Relaxed crystal structures

Ca3SiO (Pnma), relaxed in r2SCAN+rVV10:
{"group": "Pnma", "cell": {"a": 6.617, "b": 9.363, "c": 6.636}, "sites": [["Ca", "4c", -0.001, 0.25, 0.0334], ["Ca", "8d", 0.2407, 0.5169, 0.2593], ["Si", "4c", 0.0036, 0.25, 0.5006], ["O", "4a", 0, 0, 0]]}

Ca3GeO (Pnma), relaxed in r2SCAN+rVV10:
{"group": "Pnma", "cell": {"a": 6.625, "b": 9.377, "c": 6.647}, "sites": [["Ca", "4c", -0.0015, 0.25, 0.0372], ["Ca", "8d", 0.2384, 0.5189, 0.2616], ["Ge", "4c", 0.005, 0.25, 0.5009], ["O", "4a", 0, 0, 0]]}
